Relaxed surfaces of Ni3BO5 (Pbam)

Miller indices refer to the conventional cell with roughly a = 9.0 Å, b = 12.2 Å, c = 2.9 Å. A slab's termination, or an adsorbate's site, needn't be the most stable one. Unless it was free, the lattice is the bulk crystal's, which may come from another functional.

A (201) slab (20 B, 60 Ni and 100 O atoms, net moment 60 μB), relaxed in r2SCAN:
180
Lattice="10.7752 0 0 0 12.1904 0 0 0 26.2835" pbc="T T F"
Ni 3.75 5.913 7.364
O 4.742 4.326 7.559
O 9.968 1.733 7.741
O 2.115 5.067 7.666
O 4.931 9.375 7.737
O 2.071 10.498 7.721
O 7.421 1.017 7.825
O 10.307 6.629 7.755
O 7.601 7.924 7.75
O 10.282 9.048 7.819
O 4.998 11.763 7.758
B 5.574 10.544 8.029
B 0.113 7.822 8.073
Ni 5.663 1.343 8.222
B 5.943 4.399 8.215
Ni 0.235 4.765 8.191
Ni 8.43 6.228 8.198
Ni 3.005 8.945 8.231
Ni 3.02 12.098 8.216
B 0.406 1.703 8.313
Ni 8.402 2.591 8.263
Ni 3.021 3.402 8.268
Ni 5.813 7.674 8.284
Ni 8.456 9.462 8.309
Ni 0.334 10.799 8.32
O 6.505 5.61 8.545
O 1.039 0.476 8.6
O 3.841 1.698 8.63
O 6.534 3.181 8.579
O 9.161 4.3 8.613
O 1.094 2.874 8.655
O 3.89 7.187 8.693
O 1.332 7.853 8.747
O 6.793 10.461 8.726
O 9.268 11.1 8.911
Ni 7.661 12.181 9.419
Ni 2.147 6.104 9.461
O 8.5 1.719 10.114
O 3.126 4.376 10.054
O 5.939 0.976 10.159
O 0.523 5.109 10.164
O 8.713 6.557 10.16
O 5.941 7.826 10.215
O 8.679 8.935 10.236
O 3.321 9.303 10.191
O 0.563 10.456 10.239
O 3.324 11.688 10.165
B 3.905 10.499 10.543
Ni 4.028 1.383 10.606
Ni 9.396 4.677 10.583
Ni 6.778 6.082 10.644
B 9.286 7.741 10.56
Ni 1.389 0.012 10.66
Ni 6.798 2.668 10.702
Ni 1.404 3.41 10.668
Ni 4.146 7.492 10.73
Ni 1.386 8.768 10.669
Ni 6.775 9.506 10.686
B 9.688 1.698 10.818
B 4.294 4.394 10.79
Ni 9.549 10.764 10.768
O 4.88 3.205 11.147
O 10.254 0.508 11.18
O 2.217 1.741 11.186
O 10.267 2.892 11.163
O 7.597 4.349 11.182
O 4.857 5.59 11.152
O 2.281 7.072 11.236
O 7.677 11.2 11.229
O 10.444 7.776 11.288
O 5.061 10.48 11.283
Ni 0.594 6.082 11.925
Ni 5.989 12.18 11.922
O 6.917 1.711 12.543
O 1.535 4.367 12.526
O 4.301 0.967 12.593
O 9.699 5.115 12.594
O 7.107 6.594 12.621
O 4.345 7.834 12.627
O 1.703 9.299 12.649
O 9.747 10.452 12.625
O 1.723 11.685 12.634
O 7.083 8.979 12.659
B 7.672 7.785 13.003
B 2.286 10.491 13.009
Ni 2.428 1.393 13.078
Ni 5.19 2.671 13.146
Ni 10.587 3.416 13.14
Ni 7.812 4.699 13.078
Ni 5.177 6.099 13.131
Ni 10.565 8.766 13.138
Ni 5.167 9.511 13.143
Ni 10.577 0.004 13.152
Ni 2.551 7.488 13.206
Ni 7.942 10.794 13.206
B 8.083 1.69 13.28
B 2.693 4.395 13.274
O 8.672 2.884 13.625
O 3.276 3.204 13.634
O 3.256 5.59 13.649
O 8.648 0.499 13.663
O 0.634 1.738 13.656
O 6.007 4.356 13.659
O 0.679 7.062 13.691
O 8.837 7.807 13.74
O 6.056 11.21 13.689
O 3.444 10.463 13.757
Ni 9.765 6.085 14.361
Ni 4.385 12.177 14.358
O 2.698 0.977 15.048
O 5.311 1.681 14.995
O 10.694 4.385 15.001
O 8.078 5.105 15.054
O 5.5 6.603 15.104
O 2.763 7.836 15.097
O 5.487 8.987 15.121
O 0.1 9.3 15.137
O 8.158 10.444 15.102
O 0.123 11.685 15.131
Ni 6.206 4.668 15.516
B 6.067 7.793 15.466
B 0.685 10.489 15.494
Ni 0.834 1.397 15.553
Ni 3.593 2.673 15.615
Ni 8.98 3.411 15.597
Ni 3.59 6.107 15.624
Ni 8.956 8.763 15.582
Ni 3.575 9.505 15.615
Ni 8.977 12.177 15.639
B 6.469 1.646 15.724
B 1.074 4.404 15.741
Ni 0.951 7.478 15.677
Ni 6.358 10.773 15.701
O 7.076 2.84 16.047
O 4.416 4.361 16.045
O 7.042 0.462 16.123
O 9.814 1.731 16.069
O 1.658 3.208 16.093
O 1.655 5.592 16.119
O 9.816 7.072 16.124
O 4.457 11.204 16.12
O 7.255 7.814 16.17
O 1.854 10.472 16.23
Ni 2.833 0.009 16.822
Ni 8.093 6.086 16.864
O 6.487 5.005 17.372
O 3.647 1.758 17.537
O 1.089 1.091 17.591
O 8.962 4.366 17.557
O 3.885 8.969 17.629
O 3.94 6.571 17.683
O 1.138 7.793 17.653
O 9.22 9.276 17.704
O 6.594 10.395 17.67
O 9.25 11.705 17.738
Ni 9.941 1.579 17.999
Ni 7.298 3.367 17.974
Ni 4.645 4.704 17.964
B 4.574 7.798 17.971
Ni 7.352 8.686 18.02
Ni 1.959 9.498 18.016
Ni 7.325 0.133 18.085
Ni 1.975 2.85 18.052
Ni 1.959 6.003 18.067
Ni 10.091 7.438 18.061
B 9.812 10.494 18.069
Ni 4.744 10.86 18.092
B 4.866 1.727 18.211
B 10.18 4.449 18.254
O 5.447 0.534 18.528
O 8.153 1.829 18.533
O 5.473 2.953 18.465
O 0.049 3.279 18.546
O 10.756 5.668 18.526
O 8.333 7.112 18.459
O 5.787 7.829 18.543
O 2.908 4.402 18.562
O 2.864 11.162 18.618
O 0.238 10.421 18.724
Ni 1.23 12.008 18.92

A (311) slab (20 B, 60 Ni and 100 O atoms, net moment 60 μB), relaxed in r2SCAN:
180
Lattice="12.5385 0 0 -2.0594 12.4459 0 0 0 24.2894" pbc="T T F"
O -0.323 11.821 6.964
O 9.032 8.73 7.136
O 2.407 3.102 7.367
Ni 2.276 1.044 7.496
O 8.325 5.936 7.456
Ni 9.182 10.626 7.487
B 3.592 3.474 7.583
Ni 7.546 7.742 7.601
O 11.148 0.144 7.719
O 7.312 3.03 7.666
O 6.422 9.206 7.745
O 4.779 3.844 7.822
O 10.684 6.139 7.783
B -0.34 10.805 7.839
O 6.423 0.026 7.939
Ni 6.728 4.865 7.851
Ni 5.825 1.891 8.02
B 9.507 5.485 8.003
O 5.936 6.763 7.969
Ni 10.709 8.126 7.972
Ni 11.839 1.875 8.116
Ni 4.658 8.268 8.064
O -1.52 10.131 8.145
O 4.028 0.963 8.245
O 3.333 9.707 8.244
Ni 2.655 11.554 8.234
O 2.986 7.173 8.409
O -0.21 3.783 8.534
O 0.852 10.443 8.501
O 8.637 0.597 8.573
Ni 8.791 2.529 8.63
Ni -0.102 5.779 8.617
Ni 1.714 8.66 8.6
B 5.488 12.225 8.676
O 0.054 7.697 8.756
O 9.449 4.388 8.879
O 0.992 1.381 8.993
O 8.359 10.609 9.232
B 2.929 6.123 9.298
Ni 10.387 0.077 9.409
Ni 1.508 3.338 9.418
O 10.469 2.092 9.543
O 1.748 5.402 9.464
O 7.706 7.757 9.606
Ni 6.797 9.61 9.552
O 5.523 11.212 9.626
O 6.561 4.981 9.781
Ni 5.93 6.752 9.916
O 10.042 8.077 9.878
B 0.948 0.375 9.965
O 5.751 2.059 10.009
O 5.236 8.593 9.979
Ni 4.915 3.946 10.075
Ni 11.143 3.919 10.054
O 4.04 5.793 10.051
Ni 3.876 10.131 10.126
Ni 10.14 10.133 10.077
Ni 3.912 1.115 10.218
B 8.885 7.414 10.207
O 3.218 2.916 10.302
O 2.581 11.711 10.259
O 10.248 12.191 10.253
O 8.033 2.502 10.502
O -0.775 5.746 10.526
O 2.21 9.026 10.549
O 2.115 0.075 10.607
Ni 0.933 10.652 10.625
B 6.89 1.77 10.731
Ni 8.222 4.518 10.673
Ni -0.66 7.772 10.68
O -0.702 9.701 11.011
O 0.328 3.345 11.115
O 8.845 6.416 11.14
O 9.79 0.139 11.203
Ni 9.791 2.034 11.485
Ni 0.895 5.293 11.494
B 2.216 8.023 11.494
O 6.972 9.731 11.54
O 9.914 3.985 11.595
Ni 6.104 11.602 11.591
O 6.901 0.785 11.679
O 1.059 7.317 11.711
O 5.892 6.873 11.818
O 9.303 10.064 11.943
Ni 5.217 8.687 12.024
O 4.455 10.552 12.049
B 0.286 2.361 12.074
O 5.053 4.01 12.093
Ni 4.21 5.884 12.145
Ni 10.479 5.884 12.145
Ni 3.18 12.106 12.145
Ni 9.449 12.106 12.145
O 3.964 1.215 12.24
O 3.367 7.757 12.196
B 8.134 9.406 12.215
O 11.655 1.703 12.346
Ni 3.202 3.08 12.265
O 2.527 4.894 12.471
O 7.361 4.45 12.578
O 1.519 10.982 12.611
Ni 2.316 0.165 12.698
O 1.448 2.036 12.749
O 11.044 7.782 12.694
B 6.204 3.744 12.796
Ni 7.525 6.474 12.795
Ni -1.372 9.733 12.805
O -0.426 5.351 13.149
O -1.371 11.628 13.087
O 8.091 8.422 13.174
O 9.121 2.066 13.278
Ni 9.08 3.995 13.609
Ni 0.198 7.249 13.616
B 1.529 9.997 13.558
Ni 7.486 1.115 13.665
O 6.21 2.741 13.741
O 6.304 11.692 13.682
O 9.194 6.021 13.764
O 0.386 9.265 13.788
O 5.838 0.056 14.03
O 5.202 8.851 13.987
O 8.651 12.022 14.036
B -0.465 4.353 14.083
Ni 4.507 10.652 14.072
Ni 4.544 1.636 14.163
Ni 10.818 1.634 14.212
O 4.379 5.974 14.238
Ni 3.505 7.822 14.214
Ni 9.815 7.848 14.236
O 3.184 3.174 14.31
O 2.669 9.708 14.28
B 7.472 11.392 14.324
O 10.916 3.69 14.411
Ni 2.489 5.015 14.374
O 1.858 6.786 14.509
O 2.896 0.555 14.663
Ni 1.623 2.157 14.738
O 0.714 4.01 14.683
O 10.489 9.675 14.746
O 6.671 6.365 14.825
Ni 6.911 8.429 14.871
Ni 10.571 11.69 14.88
B 5.49 5.644 14.991
O 0.061 1.158 15.057
O 7.428 10.386 15.297
O -1.03 7.379 15.41
O 8.366 4.07 15.533
B 0.873 11.988 15.613
Ni 6.706 3.107 15.69
Ni 8.522 5.988 15.673
Ni -0.371 9.238 15.659
O -0.217 11.17 15.717
O 7.567 1.324 15.789
O 8.629 7.984 15.756
O 5.433 4.594 15.881
O 5.087 2.06 16.046
O 4.391 10.804 16.044
Ni 5.765 0.214 16.055
O 9.94 1.636 16.144
Ni 3.761 3.499 16.226
Ni 9.119 9.892 16.174
Ni 10.25 3.641 16.317
O 2.484 5.004 16.32
B 11.451 6.282 16.286
Ni 2.594 9.876 16.27
Ni 1.692 6.902 16.438
O 1.996 11.741 16.351
B 8.759 0.962 16.45
O 1.998 2.561 16.545
O 10.274 5.628 16.507
O 3.64 7.923 16.468
O 1.108 8.738 16.624
O 9.81 11.623 16.57
Ni 0.874 4.025 16.688
B 4.827 8.293 16.706
Ni 11.776 1.141 16.803
O 0.095 5.831 16.833
Ni 6.144 10.723 16.794
O 6.012 8.665 16.923
O 11.926 3.037 17.154
O 6.683 12.392 17.325

A (120) slab (12 B, 36 Ni and 60 O atoms, net moment 36 μB), relaxed in r2SCAN with the first 46 atoms held:
108
Lattice="2.9338 0 0 0 21.8015 0 0 0 29.3845" pbc="T T F"
Ni 0 3.392 11.309
O 1.467 21.064 11.393
Ni 1.467 16.837 11.469
O 1.467 4.572 11.691
O 0 7.135 12.043
O 1.467 9.783 12.046
O 0 12.41 12.324
O 1.467 15.01 12.288
O 0 17.207 12.892
O 0 19.576 13.083
O 0 0.646 13.203
O 0 3.031 13.351
B 0 7.044 13.415
Ni 1.467 20.989 13.394
Ni 1.467 4.423 13.686
B 0 12.308 13.691
Ni 0 15.323 13.686
B 0 18.339 13.681
B 0 1.801 13.957
O 0 5.814 14.022
Ni 1.467 9.658 13.979
O 0 8.199 14.169
O 0 11.07 14.289
O 0 13.44 14.48
O 0 18.237 15.048
O 1.467 15.637 15.084
O 0 1.711 15.329
O 1.467 20.864 15.326
O 1.467 4.273 15.681
Ni 1.467 13.81 15.903
O 1.467 9.583 15.98
Ni 0 5.453 16.063
Ni 0 16.479 16.148
Ni 0 8.169 16.213
Ni 1.467 19.07 16.213
Ni 0 21.66 16.278
O 1.467 6.755 16.446
Ni 0 10.884 16.362
Ni 1.467 2.528 16.522
O 1.467 12.065 16.744
O 0 14.627 17.097
O 1.467 17.276 17.099
O 1.467 0.701 17.341
O 0 19.902 17.377
O 0 2.898 17.945
O 0 5.268 18.136
O 0 21.333 7.032
O 0 5.037 7.319
O 0 9.695 7.924
O 0 12.13 8.103
O 0 14.807 8.233
O 0 17.255 8.306
Ni 1.467 13.441 8.386
B 0 21.287 8.354
B 0 4.835 8.622
B 0 10.837 8.634
Ni 0 8.014 8.676
Ni 1.467 18.533 8.694
B 0 16.015 8.895
Ni 1.467 2.131 9.002
O 0 20.029 8.954
O 0 0.685 9.089
O 0 3.552 9.187
O 0 5.98 9.43
O 1.467 8.103 10.009
O 0 10.754 10.046
O 1.467 13.355 10.309
O 0 15.985 10.303
O 1.467 18.555 10.652
Ni 1.467 6.312 10.836
O 1.467 2.056 10.961
Ni 0 19.745 10.999
Ni 0 9.008 11.103
Ni 0 0.659 11.164
Ni 1.467 11.569 11.157
Ni 0 14.163 11.232
O 0 8.122 18.257
O 0 10.522 18.408
Ni 1.467 6.668 18.469
B 0 14.536 18.462
B 0 4.033 18.696
B 0 19.774 18.727
Ni 0 1.021 18.775
Ni 1.467 11.924 18.756
B 0 9.286 18.963
O 0 13.307 19.088
Ni 1.467 17.127 19.051
O 0 15.691 19.218
O 0 18.554 19.351
O 0 20.933 19.507
O 0 3.948 20.078
O 1.467 1.252 20.323
O 0 9.186 20.35
O 1.467 6.546 20.538
Ni 1.467 21.161 20.848
O 1.467 11.767 20.858
Ni 0 13.029 21.101
O 1.467 17.027 21.146
Ni 1.467 4.742 21.18
Ni 0 15.622 21.232
Ni 0 2.301 21.256
Ni 0 7.469 21.399
Ni 1.467 9.978 21.423
Ni 0 18.431 21.388
O 1.467 14.327 21.572
O 1.467 19.576 21.753
O 1.467 3.149 22.145
O 1.467 8.276 22.309

A (211) slab (20 B, 60 Ni and 100 O atoms, net moment 62 μB), relaxed in r2SCAN with the first 70 atoms held:
180
Lattice="10.7752 0 0 1.5976 12.4363 0 0 0 26.8222" pbc="T T F"
Ni 4.024 0.158 11.235
O 3.129 3.203 11.257
O 6.643 9.419 11.27
O 9.252 10.142 11.36
B 9.674 0.414 11.46
Ni 6.794 1.413 11.538
O 0.52 3.905 11.454
O 11.842 11.61 11.588
Ni 1.406 2.124 11.682
O 8.705 5.347 11.814
O 2.225 0.38 11.872
Ni 9.412 3.399 11.889
B 4.287 3.075 11.997
O 5.949 6.568 12.02
O 10.254 1.504 12.065
O 4.867 1.836 12.132
Ni 6.781 4.758 12.205
Ni 7.58 10.976 12.205
O 8.695 7.679 12.278
O 3.308 8.011 12.345
O 7.613 2.947 12.39
B 9.276 6.44 12.413
Ni 4.151 6.116 12.521
O 11.337 9.135 12.538
O 4.857 4.168 12.596
Ni 1.381 7.391 12.728
O 3.317 10.341 12.822
Ni 6.768 8.102 12.872
B 3.888 9.101 12.95
O 2.267 5.61 12.956
O 5.907 11.809 13.05
O 6.919 0.096 13.14
O 10.433 6.312 13.153
Ni 9.538 9.357 13.175
Ni 0.595 4.514 13.411
Ni 1.393 10.732 13.411
Ni 4.024 12.107 13.647
O 1.532 2.716 13.669
O 5.045 8.932 13.682
O 7.655 9.656 13.772
O 9.697 3.419 13.866
B 9.674 12.364 13.872
Ni 5.196 0.926 13.95
O 10.245 11.124 14
Ni 10.584 1.637 14.094
O 7.107 4.86 14.226
Ni 7.814 2.912 14.301
O 2.225 12.329 14.284
B 2.689 2.588 14.409
O 4.352 6.081 14.432
O 8.657 1.017 14.477
O 3.269 1.349 14.544
Ni 5.183 4.271 14.617
Ni 5.982 10.489 14.617
O 7.098 7.192 14.691
O 6.015 2.46 14.802
B 7.678 5.953 14.825
O 1.71 7.524 14.757
Ni 2.553 5.63 14.933
O 9.739 8.648 14.95
O 3.259 3.682 15.008
Ni 10.558 6.904 15.14
O 1.72 9.854 15.234
Ni 5.171 7.615 15.284
O 0.67 5.123 15.368
B 2.29 8.614 15.362
O 4.31 11.322 15.462
O 8.835 5.825 15.565
Ni 7.941 8.87 15.587
O 6.919 12.046 15.552
O 1.185 6.444 6.945
O 8.971 7.615 7.125
Ni 10.19 6.322 7.358
B 1.771 7.526 7.494
O 1.187 8.773 7.455
O 6.392 9.029 7.606
Ni 7.254 7.298 7.784
O 3.744 10.058 7.787
Ni 10.7 12.093 7.756
Ni 4.601 8.418 8.016
Ni 9.983 9.014 8.016
O 6.507 11.381 8.002
B 7.057 10.135 8.103
O 5.389 6.641 8.236
O 2.963 7.358 8.219
O 7.471 0.394 8.254
O 10.124 1.141 8.275
Ni 1.998 10.256 8.365
Ni 3.745 5.488 8.603
Ni 4.621 11.604 8.58
Ni 5.609 0.585 8.831
O 4.67 3.73 8.813
O 8.268 9.93 8.761
B 0.535 0.927 8.938
O 10.873 10.61 8.852
O 2.674 12.093 9.034
O 2.169 4.391 9.105
Ni 8.394 1.888 9.183
Ni 3.055 2.673 9.31
O 10.323 5.834 9.269
O 3.792 0.896 9.373
O 1.149 2.013 9.534
B 5.844 3.573 9.497
Ni 11.062 3.915 9.467
O 6.412 2.31 9.611
O 7.534 7.009 9.665
Ni 8.388 5.262 9.844
O 10.297 8.164 9.828
Ni 9.127 11.459 9.818
O 9.192 3.472 9.896
B 10.89 6.927 9.945
O 4.881 8.502 9.998
O 6.472 4.642 10.111
Ni 5.729 6.601 10.126
O 2.146 9.629 10.201
Ni 2.964 7.88 10.321
O 4.922 10.843 10.413
O 3.86 6.109 10.54
Ni 8.362 8.591 10.453
B 5.486 9.599 10.561
O 8.515 0.578 10.73
O 1.233 6.779 10.71
O 7.5 12.289 10.686
Ni 11.125 9.847 10.771
Ni 2.194 4.987 11.002
Ni 2.992 11.23 10.997
Ni 9.779 4.037 15.812
Ni 10.585 10.225 15.823
Ni 2.444 11.665 16.039
O 10.715 2.262 16.111
O 3.474 8.449 16.05
O 6.07 9.162 16.128
B 8.079 11.85 16.248
O 8.108 2.9 16.28
Ni 3.598 0.443 16.364
O 8.642 10.607 16.408
Ni 9.017 1.145 16.471
O 11.422 11.851 16.597
Ni 6.239 2.41 16.705
O 5.48 4.382 16.737
O 7.1 0.512 16.785
B 1.098 2.2 16.866
O 2.764 5.643 16.933
O 1.707 0.954 16.97
Ni 3.554 3.773 16.994
Ni 4.338 9.986 17.068
O 4.44 2.012 17.179
O 5.54 6.706 17.263
O 10.86 6.971 17.285
O 1.665 3.305 17.433
Ni 0.93 5.109 17.359
B 6.125 5.429 17.362
O 8.159 8.105 17.436
Ni 8.924 6.331 17.52
O 9.843 4.614 17.69
Ni 3.578 7.226 17.678
O 10.926 9.336 17.74
O 2.714 10.918 17.75
B 11.556 8.073 17.829
O 7.31 5.268 18.017
Ni 6.349 8.382 17.96
O 5.304 11.47 18.003
Ni 8.26 3.493 18.225
Ni 8.98 9.801 18.224
O 1.984 7.935 18.383
O 4.612 8.675 18.42
Ni 11.664 11.1 18.389
O 9.018 1.55 18.458
O 6.592 2.305 18.594
Ni 1.972 0.029 18.735
B 6.504 11.229 18.657
Ni 7.413 0.528 18.752
O 7.043 9.972 18.771
Ni 4.711 1.605 19.035
O 9.902 11.336 19.004
O 7.22 12.314 19.129
O 0.042 0.167 19.285
B 10.144 1.374 19.33
O 3.119 1.069 19.676
O 10.455 2.416 20.056

A (120) slab (12 B, 36 Ni and 60 O atoms, net moment 36.1 μB), relaxed in r2SCAN with the first 43 atoms held:
108
Lattice="2.9338 0 0 0 21.8015 0 0 0 29.1037" pbc="T T F"
O 0 3.578 11.249
O 0 5.948 11.439
O 1.467 8.144 12.043
O 0 10.744 12.007
O 1.467 13.371 12.285
O 0 16.019 12.288
O 1.467 18.582 12.641
O 1.467 2.09 12.939
Ni 1.467 6.317 12.863
Ni 0 19.762 13.023
Ni 0 8.987 13.107
Ni 0 0.676 13.172
Ni 1.467 11.577 13.172
Ni 0 14.167 13.237
Ni 0 3.392 13.321
O 1.467 21.064 13.405
Ni 1.467 16.837 13.481
O 1.467 4.572 13.703
O 0 7.135 14.056
O 1.467 9.783 14.058
O 0 12.41 14.337
O 1.467 15.01 14.3
O 0 17.207 14.905
O 0 19.576 15.095
O 0 0.646 15.215
O 0 3.031 15.363
B 0 7.044 15.427
Ni 1.467 20.989 15.406
Ni 1.467 4.423 15.699
B 0 12.308 15.704
Ni 0 15.323 15.699
B 0 18.339 15.693
B 0 1.801 15.97
O 0 5.814 16.034
Ni 1.467 9.658 15.991
O 0 8.199 16.182
O 0 11.07 16.302
O 0 13.44 16.493
O 1.467 15.637 17.097
O 0 18.237 17.06
O 0 1.711 17.341
O 1.467 20.864 17.339
O 1.467 4.273 17.694
O 1.467 0.569 7.087
O 1.467 5.828 7.277
O 0 8.674 7.428
O 1.467 10.981 7.699
O 1.467 16.278 7.826
Ni 0 1.396 7.979
Ni 0 12.095 8.046
Ni 1.467 20.662 7.969
Ni 0 6.743 8.095
Ni 0 14.963 8.15
Ni 1.467 4.202 8.202
O 1.467 13.548 8.241
Ni 0 17.582 8.281
Ni 1.467 9.288 8.409
O 1.467 18.858 8.515
O 1.467 2.353 8.805
O 0 21.467 9.033
O 1.467 7.577 9.222
O 0 4.923 9.301
O 0 9.717 9.854
O 0 12.089 10.051
O 0 14.941 10.169
Ni 1.467 13.497 10.333
O 0 17.329 10.293
B 0 21.363 10.42
Ni 0 7.842 10.645
B 0 10.847 10.647
Ni 1.467 18.715 10.623
B 0 4.815 10.677
Ni 1.467 2.19 10.904
B 0 16.099 10.92
O 0 20.125 10.973
O 0 0.727 11.125
Ni 1.467 13.835 17.942
O 1.467 9.469 18.111
Ni 0 16.502 18.15
Ni 0 5.358 18.156
Ni 0 8.064 18.23
Ni 1.467 19.107 18.214
Ni 0 10.911 18.329
Ni 0 21.701 18.33
Ni 1.467 2.63 18.554
O 1.467 6.652 18.751
O 1.467 12.073 18.808
O 0 14.702 19.116
O 1.467 17.322 19.07
O 0 19.936 19.326
O 0 3.583 19.498
O 1.467 0.986 19.555
B 0 14.705 20.508
Ni 1.467 6.357 20.727
Ni 1.467 12.245 20.733
B 0 19.837 20.73
O 0 8.049 20.825
B 0 3.784 20.885
B 0 9.314 20.869
O 0 10.578 20.907
Ni 0 0.952 20.973
Ni 1.467 17.254 20.996
O 0 13.457 21.127
O 0 5.161 21.232
O 0 15.891 21.187
O 0 18.551 21.273
O 0 20.963 21.446
O 0 2.712 21.66

A (201) slab (20 B, 60 Ni and 100 O atoms, net moment 60 μB), relaxed in r2SCAN with the first 66 atoms held:
180
Lattice="10.7752 0 0 0 12.1904 0 0 0 25.675" pbc="T T F"
Ni 5.622 1.395 10.64
Ni 0.234 4.701 10.64
Ni 2.991 0 10.681
Ni 8.391 2.685 10.689
Ni 3.004 3.411 10.689
Ni 8.379 6.095 10.681
Ni 5.748 7.49 10.722
Ni 2.979 8.78 10.673
Ni 8.366 9.506 10.673
Ni 0.361 10.796 10.722
B 0.497 1.691 10.81
B 5.884 4.405 10.81
O 1.067 0.5 11.181
O 3.823 1.738 11.221
O 1.077 2.878 11.187
O 6.464 3.217 11.187
O 9.21 4.357 11.221
O 6.455 5.595 11.181
O 3.865 7.079 11.248
O 9.252 11.207 11.248
O 1.255 7.806 11.303
O 6.643 10.479 11.303
Ni 7.58 0 11.911
Ni 2.192 6.095 11.911
O 8.517 1.711 12.52
O 3.129 4.384 12.52
O 5.907 0.984 12.574
O 0.52 5.111 12.574
O 8.705 6.595 12.642
O 5.949 7.833 12.602
O 8.695 8.974 12.636
O 3.308 9.312 12.636
O 0.562 10.452 12.602
O 3.317 11.69 12.642
B 9.276 7.786 13.012
B 3.888 10.5 13.012
Ni 1.393 0 13.142
Ni 4.024 1.395 13.101
Ni 6.794 2.685 13.15
Ni 1.406 3.411 13.15
Ni 9.412 4.701 13.101
Ni 6.781 6.095 13.142
Ni 1.381 8.78 13.134
Ni 6.768 9.506 13.134
Ni 4.151 7.49 13.183
Ni 9.538 10.796 13.183
B 9.674 1.691 13.271
B 4.287 4.405 13.271
O 10.245 0.5 13.642
O 10.254 2.878 13.648
O 4.867 3.217 13.648
O 4.857 5.595 13.642
O 2.225 1.738 13.682
O 7.613 4.357 13.682
O 2.267 7.079 13.709
O 7.655 11.207 13.709
O 10.433 7.806 13.764
O 5.045 10.479 13.764
Ni 5.982 0 14.372
Ni 0.595 6.095 14.372
O 4.31 0.984 15.035
O 6.919 1.711 14.981
O 1.532 4.384 14.981
O 9.697 5.111 15.035
O 4.352 7.833 15.062
O 9.739 10.452 15.062
Ni 10.689 0.192 7.319
Ni 5.301 5.903 7.319
O 0.926 1.757 7.54
O 6.313 4.338 7.54
O 9.076 1.037 7.67
O 3.689 5.058 7.67
O 1.135 6.626 7.742
O 9.106 7.833 7.7
O 1.191 9.019 7.707
O 6.579 9.266 7.707
O 3.718 10.452 7.7
O 6.522 11.66 7.742
B 1.757 7.804 8.037
B 7.144 10.481 8.037
Ni 7.209 1.297 8.209
Ni 1.822 4.799 8.209
Ni 10.011 6.221 8.242
Ni 4.637 8.897 8.215
Ni 10.025 9.389 8.215
Ni 4.623 12.065 8.242
B 2.096 1.683 8.262
Ni 10.001 2.691 8.286
Ni 4.613 3.404 8.286
B 7.483 4.412 8.262
Ni 7.389 7.583 8.271
Ni 2.002 10.702 8.271
O 2.649 0.454 8.596
O 8.036 5.642 8.596
O 5.367 1.685 8.698
O 2.677 2.867 8.662
O 8.065 3.229 8.662
O 10.755 4.41 8.698
O 5.532 7.154 8.666
O 0.145 11.132 8.666
O 2.954 7.821 8.756
O 8.341 10.464 8.756
Ni 9.14 0 9.477
Ni 3.752 6.095 9.477
O 10.113 1.705 10.061
O 4.726 4.39 10.061
O 7.497 0.985 10.175
O 2.11 5.11 10.175
O 10.297 6.608 10.19
O 7.55 7.822 10.201
O 10.315 8.993 10.172
O 4.928 9.293 10.172
O 2.163 10.464 10.201
O 4.909 11.678 10.19
B 0.109 7.796 10.552
B 5.496 10.489 10.552
O 7.093 6.599 15.117
O 7.062 8.982 15.123
O 1.674 9.304 15.123
O 1.706 11.687 15.117
Ni 2.432 1.426 15.533
Ni 7.819 4.669 15.533
B 7.653 7.794 15.473
B 2.266 10.492 15.473
Ni 5.204 2.682 15.598
Ni 10.592 3.414 15.598
Ni 5.185 6.111 15.623
Ni 10.542 8.773 15.593
Ni 5.154 9.513 15.593
Ni 10.573 12.175 15.623
B 8.076 1.658 15.715
B 2.689 4.437 15.715
Ni 2.545 7.507 15.678
Ni 7.932 10.779 15.678
O 0.638 1.731 16.047
O 8.691 2.844 16.042
O 3.303 3.251 16.042
O 6.026 4.364 16.047
O 8.634 0.467 16.109
O 3.247 5.628 16.109
O 0.63 7.074 16.132
O 6.017 11.211 16.132
O 8.843 7.821 16.17
O 3.455 10.465 16.17
Ni 4.314 0.014 16.877
Ni 9.701 6.081 16.877
O 2.735 1.116 17.388
O 8.122 4.979 17.388
O 5.207 1.764 17.556
O 10.594 4.331 17.556
O 2.757 7.881 17.644
O 8.145 10.405 17.644
O 5.482 6.584 17.711
O 5.413 9.001 17.679
O 0.025 9.285 17.679
O 0.094 11.702 17.711
Ni 0.834 1.447 17.96
Ni 3.553 2.771 17.966
Ni 8.94 3.324 17.966
Ni 6.222 4.648 17.96
B 6.113 7.8 17.999
Ni 8.931 8.693 18.013
Ni 3.543 9.592 18.013
B 0.726 10.485 17.999
Ni 8.93 0.101 18.067
Ni 3.543 5.994 18.067
Ni 0.917 7.47 18.069
Ni 6.305 10.816 18.069
B 6.447 1.682 18.21
B 1.059 4.413 18.21
O 7.105 2.874 18.44
O 1.717 3.221 18.44
O 6.999 0.459 18.493
O 9.807 1.777 18.509
O 4.419 4.318 18.509
O 1.611 5.637 18.493
O 9.918 7.124 18.452
O 7.338 7.864 18.526
O 1.95 10.422 18.526
O 4.53 11.161 18.452
